Relaxed structures: R-3m AgScO2(0001) on P3221 SiO2(10-10)

6 cells of AgScO2(0001) on 2 of SiO2(10-10), with [1-100] along [0001]; the film is strained by +1.6% and −2.9% in the plane and +0.4% along its normal. The learned potential PET-MAD placed the film on the substrate, for up to three pairs of terminations. DFT then relaxed up to 6 Å on each side of the interface, with the rest of the substrate held and the rest of the film rigid, and the same atoms of each slab alone.

The interface (18 Ag, 96 O, 18 Sc and 30 Si atoms), relaxed in r2SCAN+rVV10:
162
Lattice="0 5.3827 0 -9.748 0 0 0 0 53.76" pbc="T T F"
O -5.275 4.505 7.008
O -0.401 4.505 7.008
Si -4.905 3.753 8.259
Si -0.031 3.753 8.259
O -5.613 2.419 8.801
O -0.739 2.419 8.801
O -8.673 4.196 9.355
O -3.799 4.196 9.355
O -7.62 1.178 9.945
O -2.746 1.178 9.945
Si -6.153 1.794 10.191
Si -1.279 1.794 10.191
Si -8.588 5.38 10.467
Si -3.714 5.38 10.467
O -5.193 0.599 10.697
O -0.319 0.599 10.697
O -6.186 2.972 11.293
O -1.312 2.972 11.293
O -8.052 4.76 11.85
O -3.178 4.76 11.85
Si -7.129 3.579 12.454
Si -2.255 3.579 12.454
O -8.072 2.396 13.018
O -3.198 2.396 13.018
O -6.204 4.193 13.618
O -1.33 4.193 13.618
O -5.219 1.19 14.187
O -0.345 1.19 14.187
Si -8.616 1.794 14.413
Si -3.742 1.794 14.413
Si -6.179 0 14.713
Si -1.305 0 14.713
O -7.656 0.604 14.939
O -2.782 0.604 14.939
O -8.641 2.984 15.507
O -3.767 2.984 15.507
O -5.636 4.779 16.105
O -0.762 4.779 16.105
Si -9.575 3.588 16.673
Si -4.701 3.588 16.673
O -5.636 2.398 17.241
O -0.762 2.398 17.241
O -8.641 4.193 17.84
O -3.767 4.193 17.84
O -7.656 1.19 18.408
O -2.782 1.19 18.408
Si -6.179 1.794 18.634
Si -1.305 1.794 18.634
Si -8.616 0 18.934
Si -3.742 0 18.934
O -5.219 0.604 19.16
O -0.345 0.604 19.16
O -6.204 2.984 19.728
O -1.33 2.984 19.728
O -8.073 4.779 20.326
O -3.199 4.779 20.326
Si -7.138 3.588 20.894
Si -2.264 3.588 20.894
O -8.073 2.398 21.462
O -3.199 2.398 21.462
O -6.204 4.193 22.061
O -1.33 4.193 22.061
O -5.219 1.19 22.629
O -0.345 1.19 22.629
Si -8.616 1.794 22.855
Si -3.742 1.794 22.855
Si -1.31 0 23.153
Si -6.175 5.376 23.162
O -7.65 0.614 23.398
O -2.787 0.6 23.376
O -8.635 3.019 23.899
O -3.736 2.986 23.969
O -5.637 4.737 24.537
O -0.796 4.754 24.544
Si -9.578 3.581 25.074
Si -4.647 3.621 25.154
O -0.66 2.34 25.685
O -5.46 2.381 25.8
O -8.586 4.21 26.174
O -3.744 4.399 26.274
O -6.832 0.485 27.086
O -2.105 0.869 27.234
Si -0.843 1.874 27.241
Si -5.889 1.802 27.268
Si -8.251 5.207 27.37
Si -3.423 5.381 27.528
O -9.307 0.975 27.679
O -4.53 1.124 27.899
O -6.569 2.968 28.107
O -0.848 3.184 28.164
Ag -8.53 3.725 29.179
Ag -2.46 3.931 29.261
Ag -5.142 4.032 29.257
O -7.092 4.864 30.657
O -3.767 4.879 30.688
O -0.55 4.906 30.747
O -8.676 2.304 30.82
O -2.197 2.316 30.848
O -5.412 2.285 30.911
Sc -8.695 0.459 31.711
Sc -5.473 0.482 31.76
Sc -2.111 0.487 31.771
Sc -7.049 3.123 31.906
Sc -0.548 3.158 31.882
Sc -3.808 3.082 31.989
O -3.801 1.231 32.847
O -7.065 1.269 32.84
O -0.541 1.308 32.847
O -8.668 4.069 32.874
O -5.431 4.084 32.874
O -2.18 4.075 32.88
Ag -7.051 1.331 34.93
Ag -3.802 1.331 34.93
Ag -0.552 1.331 34.93
Ag -8.676 4.023 34.93
Ag -5.426 4.023 34.93
Ag -2.177 4.023 34.93
O -7.051 1.347 37
O -3.802 1.347 37
O -0.553 1.347 37
O -8.676 4.039 37
O -5.427 4.039 37
O -2.177 4.039 37
Sc -8.676 2.228 38.038
Sc -5.427 2.228 38.038
Sc -2.177 2.228 38.038
Sc -7.051 4.92 38.038
Sc -3.802 4.92 38.038
Sc -0.553 4.92 38.038
O -8.676 0.417 39.077
O -5.426 0.417 39.077
O -2.177 0.417 39.077
O -7.051 3.109 39.077
O -3.802 3.109 39.077
O -0.552 3.109 39.077
Ag -8.676 0.434 41.148
Ag -5.426 0.434 41.148
Ag -2.177 0.434 41.148
Ag -7.051 3.126 41.148
Ag -3.802 3.126 41.148
Ag -0.552 3.126 41.148
O -8.676 0.469 43.213
O -5.426 0.469 43.213
O -2.177 0.469 43.213
O -7.052 3.103 43.201
O -3.802 3.103 43.201
O -0.553 3.103 43.201
Sc -8.678 4.028 44.188
Sc -5.429 4.028 44.188
Sc -2.179 4.028 44.188
Sc -7.052 1.302 44.289
Sc -3.802 1.302 44.289
Sc -0.553 1.302 44.289
O -7.051 4.883 45.243
O -3.802 4.883 45.243
O -0.552 4.883 45.243
O -8.677 2.223 45.32
O -5.427 2.223 45.32
O -2.178 2.223 45.32
Ag -7.053 3.18 46.734
Ag -3.803 3.18 46.734
Ag -0.554 3.18 46.734

The strained slab of R-3m AgScO2(0001) alone (18 Ag, 36 O and 18 Sc atoms), relaxed in r2SCAN+rVV10:
72
Lattice="0 5.3827 0 -9.748 0 0 0 0 30.72" pbc="T T F"
Ag -7.029 1.264 6.634
Ag -3.779 1.265 6.634
Ag -0.528 1.264 6.634
O -8.653 2.235 8.046
O -5.404 2.235 8.045
O -2.154 2.235 8.045
O -7.028 4.975 8.144
O -3.779 4.975 8.143
O -0.529 4.975 8.144
Sc -7.028 3.168 9.081
Sc -3.779 3.168 9.081
Sc -0.53 3.168 9.081
Sc -8.653 0.439 9.226
Sc -5.404 0.439 9.225
Sc -2.155 0.439 9.224
O -7.028 1.372 10.188
O -3.779 1.372 10.188
O -0.53 1.372 10.188
O -8.653 3.991 10.171
O -5.404 3.991 10.171
O -2.155 3.991 10.171
Ag -7.029 1.341 12.249
Ag -3.78 1.341 12.249
Ag -0.53 1.341 12.249
Ag -8.654 4.032 12.249
Ag -5.404 4.032 12.249
Ag -2.155 4.032 12.249
O -7.029 1.357 14.32
O -3.78 1.357 14.32
O -0.531 1.357 14.32
O -8.654 4.048 14.32
O -5.405 4.048 14.32
O -2.155 4.048 14.32
Sc -8.654 2.238 15.358
Sc -5.405 2.238 15.358
Sc -2.155 2.238 15.358
Sc -7.029 4.929 15.358
Sc -3.78 4.929 15.358
Sc -0.531 4.929 15.358
O -8.654 0.427 16.397
O -5.404 0.427 16.397
O -2.155 0.427 16.397
O -7.029 3.119 16.397
O -3.78 3.119 16.397
O -0.53 3.119 16.397
Ag -8.654 0.444 18.467
Ag -5.404 0.444 18.467
Ag -2.155 0.444 18.467
Ag -7.029 3.135 18.467
Ag -3.78 3.135 18.467
Ag -0.53 3.135 18.467
O -8.654 0.478 20.532
O -5.404 0.478 20.532
O -2.155 0.478 20.532
O -7.03 3.113 20.521
O -3.78 3.113 20.521
O -0.531 3.113 20.521
Sc -8.656 4.038 21.508
Sc -5.407 4.038 21.508
Sc -2.158 4.038 21.508
Sc -7.03 1.312 21.609
Sc -3.78 1.312 21.609
Sc -0.531 1.312 21.609
O -8.654 2.233 22.64
O -5.405 2.233 22.64
O -2.156 2.233 22.64
O -7.029 4.893 22.563
O -3.78 4.893 22.563
O -0.53 4.893 22.563
Ag -7.031 3.19 24.053
Ag -3.781 3.19 24.053
Ag -0.532 3.19 24.053

The interface (18 Ag, 96 O, 18 Sc and 30 Si atoms), relaxed in r2SCAN+rVV10:
162
Lattice="0 5.3827 0 -9.748 0 0 0 0 53.76" pbc="T T F"
O -8.764 3.945 7.21
O -3.89 3.945 7.21
O -6.995 0.761 7.448
O -2.122 0.761 7.448
Si -8.28 5.165 7.999
Si -3.406 5.165 7.999
Si -5.91 1.584 8.217
Si -1.036 1.584 8.217
O -9.342 1.032 8.305
O -4.468 1.032 8.305
O -6.19 2.802 9.161
O -1.316 2.802 9.161
O -7.778 4.863 9.563
O -2.904 4.863 9.563
Si -7.112 3.586 10.258
Si -2.238 3.586 10.258
O -8.122 2.469 10.834
O -3.248 2.469 10.834
O -6.176 4.16 11.445
O -1.302 4.16 11.445
O -5.216 1.18 11.968
O -0.342 1.18 11.968
Si -8.619 1.802 12.213
Si -3.745 1.802 12.213
Si -6.179 0 12.514
Si -1.305 0 12.514
O -7.656 0.604 12.74
O -2.782 0.604 12.74
O -8.641 2.984 13.308
O -3.767 2.984 13.308
O -5.636 4.779 13.906
O -0.762 4.779 13.906
Si -9.575 3.588 14.474
Si -4.701 3.588 14.474
O -5.636 2.398 15.042
O -0.762 2.398 15.042
O -8.641 4.193 15.64
O -3.767 4.193 15.64
O -7.656 1.19 16.209
O -2.782 1.19 16.209
Si -6.179 1.794 16.435
Si -1.305 1.794 16.435
Si -8.616 0 16.735
Si -3.742 0 16.735
O -5.219 0.604 16.961
O -0.345 0.604 16.961
O -6.204 2.984 17.529
O -1.33 2.984 17.529
O -8.073 4.779 18.127
O -3.199 4.779 18.127
Si -7.138 3.588 18.695
Si -2.264 3.588 18.695
O -8.073 2.398 19.264
O -3.199 2.398 19.264
O -6.204 4.193 19.861
O -1.33 4.193 19.861
O -5.219 1.19 20.43
O -0.345 1.19 20.43
Si -8.616 1.794 20.656
Si -3.742 1.794 20.656
Si -6.179 0 20.956
Si -1.305 0 20.956
O -7.656 0.604 21.182
O -2.782 0.604 21.182
O -8.641 2.984 21.75
O -3.767 2.984 21.75
O -5.63 4.787 22.347
O -0.759 4.773 22.348
Si -9.587 3.571 22.922
Si -4.727 3.566 22.902
O -5.693 2.356 23.366
O -0.785 2.385 23.487
O -3.83 4.101 24.129
O -8.677 4.154 24.122
O -2.8 1.081 24.542
O -7.721 1.182 24.557
Si -1.355 1.729 24.845
Si -6.232 1.766 24.763
Si -8.637 0.006 25.173
Si -3.809 5.364 25.165
O -5.305 0.555 25.272
O -0.372 0.582 25.408
O -6.28 3.016 25.803
O -1.505 2.89 25.984
O -3.278 4.735 26.564
O -8.04 4.812 26.568
Si -2.834 3.217 26.863
Si -7.368 3.398 26.93
O -3.878 2.05 27.057
O -8.279 2.201 27.422
Ag -0.268 1.987 28.798
Ag -3.152 2.423 29.033
Ag -6.854 2.591 29.075
O -5.538 3.547 30.449
O -2.27 3.533 30.539
O -8.742 3.581 30.545
O -7.113 0.997 30.602
O -3.844 0.997 30.618
O -0.671 0.968 30.637
Sc -7.156 4.538 31.536
Sc -3.886 4.533 31.494
Sc -0.597 4.496 31.477
Sc -8.741 1.832 31.688
Sc -5.488 1.801 31.7
Sc -2.244 1.786 31.809
O -5.49 5.335 32.613
O -2.264 5.298 32.629
O -8.76 5.363 32.626
O -7.112 2.746 32.66
O -0.614 2.746 32.67
O -3.896 2.76 32.661
Ag -8.755 0.007 34.713
Ag -5.506 0.007 34.713
Ag -2.257 0.007 34.713
Ag -7.131 2.699 34.713
Ag -3.881 2.699 34.713
Ag -0.632 2.699 34.713
O -8.756 0.023 36.783
O -5.506 0.023 36.783
O -2.257 0.023 36.783
O -7.131 2.714 36.783
O -3.882 2.714 36.783
O -0.632 2.714 36.783
Sc -7.131 0.904 37.822
Sc -3.882 0.904 37.822
Sc -0.632 0.904 37.822
Sc -8.756 3.595 37.822
Sc -5.506 3.595 37.822
Sc -2.257 3.595 37.822
O -8.755 1.785 38.86
O -5.506 1.785 38.86
O -2.257 1.785 38.86
O -7.131 4.476 38.86
O -3.881 4.476 38.86
O -0.632 4.476 38.86
Ag -8.755 1.801 40.931
Ag -5.506 1.801 40.931
Ag -2.257 1.801 40.931
Ag -7.131 4.493 40.931
Ag -3.881 4.493 40.931
Ag -0.632 4.493 40.931
O -8.756 1.779 42.984
O -5.507 1.779 42.984
O -2.257 1.779 42.984
O -7.131 4.527 42.996
O -3.881 4.527 42.996
O -0.632 4.527 42.996
Sc -7.133 2.704 43.972
Sc -3.884 2.704 43.972
Sc -0.634 2.704 43.972
Sc -8.756 5.361 44.072
Sc -5.507 5.361 44.072
Sc -2.257 5.361 44.072
O -8.755 3.559 45.026
O -5.506 3.559 45.026
O -2.257 3.559 45.026
O -7.131 0.899 45.103
O -3.882 0.899 45.103
O -0.633 0.899 45.103
Ag -8.757 1.856 46.517
Ag -5.508 1.856 46.517
Ag -2.258 1.856 46.517
